Relaxed structures: P3121 AlAsO4(0001) on P63/mmc Na3P(0001)

4 cells of AlAsO4(0001) on 4 of Na3P(0001), with [2-1-10] along [11-20]; the film is strained by −1.2% and −1.2% in the plane and +1.4% along its normal. The learned potential PET-MAD placed the film on the substrate, for up to three pairs of terminations. DFT then relaxed up to 6 Å on each side of the interface, with the rest of the substrate held and the rest of the film rigid, and the same atoms of each slab alone.

The interface (20 Al, 20 As, 72 Na, 80 O and 24 P atoms), relaxed in r2SCAN+rVV10:
216
Lattice="9.7981 0 0 -4.8991 8.4854 0 0 0 57.6" pbc="T T F"
Na 2.451 1.418 7.072
Na 7.35 1.418 7.072
Na 0.001 5.66 7.072
Na 4.9 5.66 7.072
P -0.002 2.829 8.489
P 4.897 2.829 8.489
P -2.451 7.072 8.489
P 2.448 7.072 8.489
Na 0.001 0 8.556
Na 4.9 0 8.556
Na -2.449 4.243 8.556
Na 2.45 4.243 8.556
Na 2.442 1.411 10.003
Na 7.342 1.411 10.003
Na -0.007 5.654 10.003
Na 4.892 5.654 10.003
Na -0.012 2.828 11.393
Na 4.887 2.828 11.393
Na -2.461 7.071 11.393
Na 2.438 7.071 11.393
Na 0 0 12.866
Na 4.899 0 12.866
P 2.45 1.414 12.866
P 7.349 1.414 12.866
Na -2.45 4.243 12.866
Na 2.45 4.243 12.866
P 0 5.657 12.866
P 4.899 5.657 12.866
Na 0 2.829 14.337
Na 4.899 2.829 14.337
Na -2.45 7.071 14.337
Na 2.449 7.071 14.337
Na 2.45 1.414 15.762
Na 7.349 1.414 15.762
Na 0 5.657 15.762
Na 4.899 5.657 15.762
Na 0 0 17.233
Na 4.899 0 17.233
P 0 2.829 17.233
P 4.899 2.829 17.233
Na -2.45 4.243 17.233
Na 2.45 4.243 17.233
P -2.45 7.071 17.233
P 2.449 7.071 17.233
Na 2.45 1.414 18.704
Na 7.349 1.414 18.704
Na 0 5.657 18.704
Na 4.899 5.657 18.704
Na 0 2.829 20.13
Na 4.899 2.829 20.13
Na -2.45 7.071 20.13
Na 2.449 7.071 20.13
Na 0 0 21.601
Na 4.899 0 21.601
P 2.45 1.414 21.601
P 7.349 1.414 21.601
Na -2.45 4.243 21.601
Na 2.45 4.243 21.601
P 0 5.657 21.601
P 4.899 5.657 21.601
Na 0 2.829 23.072
Na 4.899 2.829 23.072
Na -2.45 7.071 23.072
Na 2.449 7.071 23.072
Na 2.45 1.414 24.497
Na 7.349 1.414 24.497
Na 0 5.657 24.497
Na 4.899 5.657 24.497
Na 0 0 25.968
Na 4.899 0 25.968
P 0 2.829 25.968
P 4.899 2.829 25.968
Na -2.45 4.243 25.968
Na 2.45 4.243 25.968
P -2.45 7.071 25.968
P 2.449 7.071 25.968
Na 2.441 1.437 27.392
Na 7.34 1.438 27.394
Na -0.005 5.638 27.368
Na 4.895 5.637 27.368
Na 0.016 2.776 28.907
Na 4.911 2.775 28.907
Na -2.489 7.13 28.989
Na 2.41 7.128 28.988
P 2.361 1.473 30.176
P 7.259 1.476 30.18
P 0.108 5.577 30.186
P 5.005 5.578 30.186
Na -0.096 8.469 30.363
Na 4.805 8.469 30.36
Na -2.385 4.243 30.577
Na 2.514 4.237 30.585
Na -0.318 2.592 32.102
Na 4.605 2.594 32.106
Al -0.055 5.866 32.407
Al 4.845 5.867 32.407
Na 2.177 0.05 32.487
Na 7.083 0.027 32.477
O -0.053 7.692 32.705
O 4.84 7.693 32.705
O -1.396 4.631 32.917
O 3.505 4.63 32.917
O 1.155 5.624 33.732
O 6.053 5.627 33.733
O 3.621 1.362 33.783
O 8.511 1.359 33.784
As 4.483 0.028 34.187
As 9.378 0.028 34.189
As -2.565 4.509 34.161
As 2.335 4.506 34.161
O 1.51 3.047 34.38
O 6.408 3.05 34.38
O -1.315 7.3 34.924
O 3.583 7.298 34.926
O 0.971 0.392 35.081
O 5.871 0.391 35.085
O -1.752 4.715 35.62
O 3.147 4.713 35.62
Al 1.456 1.944 35.791
Al 6.356 1.945 35.79
Al -0.973 6.169 36.193
Al 3.926 6.166 36.194
O 0.7 5.945 36.614
O 5.599 5.944 36.615
O 2.933 1.583 36.656
O 7.832 1.584 36.655
O 0.45 2.566 37.123
O 5.349 2.565 37.123
O -1.784 6.849 37.573
O 3.116 6.848 37.574
As -1.044 2.316 37.848
As 3.855 2.315 37.848
As -3.391 6.608 37.93
As 1.508 6.608 37.93
O -1.675 3.787 38.365
O 3.224 3.787 38.365
O -4.124 8.03 38.365
O 0.775 8.03 38.365
O 3.866 1.38 39.256
O 8.765 1.38 39.256
O 1.416 5.623 39.256
O 6.315 5.623 39.256
Al 4.801 0.013 39.801
Al 9.7 0.013 39.801
Al 2.351 4.256 39.801
Al 7.25 4.256 39.801
O 1.286 2.994 40.374
O 6.185 2.994 40.374
O -1.164 7.236 40.374
O 3.735 7.236 40.374
O 0.985 0.438 41.12
O 5.884 0.438 41.12
O -1.465 4.681 41.12
O 3.434 4.681 41.12
As 1.472 1.941 41.674
As 6.371 1.941 41.674
As -0.977 6.184 41.674
As 3.922 6.184 41.674
O 3.069 1.823 42.148
O 7.968 1.823 42.148
O 0.619 6.066 42.148
O 5.518 6.066 42.148
O 0.664 2.464 43.052
O 5.563 2.464 43.052
O -1.786 6.707 43.052
O 3.113 6.707 43.052
Al -0.991 2.343 43.588
Al 3.908 2.343 43.588
Al -3.44 6.586 43.588
Al 1.459 6.586 43.588
O -1.554 3.896 44.159
O 3.345 3.896 44.159
O -4.004 8.139 44.159
O 0.895 8.139 44.159
O 3.734 1.196 44.909
O 8.633 1.196 44.909
O 1.284 5.439 44.909
O 6.183 5.439 44.909
As 4.793 0.023 45.46
As 9.692 0.023 45.46
As 2.344 4.265 45.46
As 7.243 4.265 45.46
O 1.374 2.987 45.939
O -1.083 7.227 45.927
O 6.374 2.936 45.971
O 3.935 7.16 45.97
O 5.693 0.388 46.809
O 0.737 0.549 46.819
O 3.24 4.621 46.819
O -1.717 4.792 46.822
Al 6.35 1.873 47.349
Al 3.883 6.111 47.358
Al 1.294 2.108 47.462
Al -1.167 6.364 47.463
O 7.812 1.322 48.224
O 5.345 5.567 48.235
O 2.795 2.185 48.291
O 0.304 6.417 48.328
O 0.154 2.952 48.531
O -2.309 7.196 48.524
O 5.395 2.625 48.582
O 2.903 6.88 48.569
As -1.267 2.568 49.294
As -3.721 6.825 49.299
O 7.541 3.896 49.454
O 5.081 8.15 49.457
As 3.913 2.18 49.567
Al 5.721 4.195 49.607
As 1.435 6.428 49.58
Al 3.255 8.433 49.609
O 3.938 0.815 50.405
O 4.189 3.687 50.351
O 1.451 5.059 50.418
O 1.741 7.924 50.372
O 8.541 1.503 50.581
O 6.119 5.747 50.577

The strained slab of P3121 AlAsO4(0001) alone (20 Al, 20 As and 80 O atoms), relaxed in r2SCAN+rVV10:
120
Lattice="9.7981 0 0 -4.8991 8.4854 0 0 0 32" pbc="T T F"
O -0.126 7.632 7.001
O 4.774 7.631 7.001
O -1.384 4.589 7.434
O 3.515 4.588 7.433
Al -0.353 6.006 7.683
Al 4.546 6.005 7.683
O 1.223 5.561 8.198
O 6.122 5.561 8.198
O 3.221 1.189 8.267
O 8.122 1.188 8.267
As 4.333 0.033 8.413
As 9.233 0.033 8.413
As 2.302 4.354 8.612
As 7.201 4.354 8.612
O 1.404 2.972 8.814
O 6.303 2.971 8.814
O -1.117 6.919 9.098
O 3.783 6.919 9.097
O 0.691 0.339 9.507
O 5.588 0.339 9.508
O -1.804 4.569 10.09
O 3.095 4.568 10.09
Al 1.345 1.827 10.18
Al 6.243 1.827 10.18
Al -1.05 6.047 10.63
Al 3.849 6.047 10.63
O 2.786 1.512 11.127
O 7.684 1.512 11.127
O 0.611 5.858 11.079
O 5.511 5.858 11.079
O 0.333 2.521 11.491
O 5.232 2.521 11.491
O -1.893 6.891 11.879
O 3.006 6.89 11.879
As -1.14 2.281 12.25
As 3.759 2.281 12.25
As -3.468 6.589 12.343
As 1.431 6.589 12.343
O -1.724 3.776 12.784
O 3.175 3.776 12.784
O -4.174 8.018 12.784
O 0.725 8.018 12.784
O 3.817 1.369 13.676
O 8.716 1.369 13.676
O 1.367 5.612 13.676
O 6.266 5.612 13.676
Al 4.751 0.002 14.22
Al 9.65 0.002 14.22
Al 2.302 4.245 14.22
Al 7.201 4.245 14.22
O 1.236 2.982 14.793
O 6.136 2.982 14.793
O -1.213 7.225 14.793
O 3.686 7.225 14.793
O 0.935 0.427 15.54
O 5.835 0.427 15.54
O -1.514 4.669 15.54
O 3.385 4.669 15.54
As 1.423 1.929 16.094
As 6.322 1.929 16.094
As -1.027 6.172 16.094
As 3.872 6.172 16.094
O 3.02 1.812 16.568
O 7.919 1.812 16.568
O 0.57 6.054 16.568
O 5.469 6.054 16.568
O 0.614 2.452 17.472
O 5.514 2.452 17.472
O -1.835 6.695 17.472
O 3.064 6.695 17.472
Al -1.04 2.332 18.007
Al 3.859 2.332 18.007
Al -3.49 6.574 18.007
Al 1.41 6.574 18.007
O -1.603 3.885 18.578
O 3.296 3.885 18.578
O -4.053 8.127 18.578
O 0.846 8.127 18.578
O 3.684 1.184 19.328
O 8.584 1.184 19.328
O 1.235 5.427 19.328
O 6.134 5.427 19.328
As 4.744 0.011 19.879
As 9.643 0.011 19.879
As 2.294 4.254 19.879
As 7.193 4.254 19.879
O -1.132 7.215 20.347
O 6.325 2.925 20.39
O 1.324 2.975 20.358
O 3.886 7.148 20.39
O 5.644 0.376 21.229
O 0.688 0.538 21.238
O 3.191 4.609 21.238
O -1.766 4.781 21.242
Al 6.3 1.862 21.768
Al 3.833 6.099 21.778
Al 1.245 2.097 21.881
Al -1.216 6.352 21.882
O 7.763 1.311 22.643
O 2.745 2.173 22.71
O 5.296 5.556 22.655
O 0.254 6.406 22.747
O -2.358 7.184 22.943
O 5.346 2.614 23.001
O 0.105 2.941 22.95
O 2.853 6.868 22.989
As -1.316 2.557 23.713
As -3.77 6.813 23.718
O 7.492 3.884 23.873
O 5.032 8.139 23.876
As 3.863 2.169 23.986
Al 5.672 4.184 24.027
As 1.385 6.416 24
Al 3.206 8.421 24.029
O 3.889 0.803 24.825
O 4.14 3.676 24.77
O 1.402 5.048 24.838
O 1.692 7.913 24.791
O 8.492 1.492 25
O 6.069 5.736 24.996
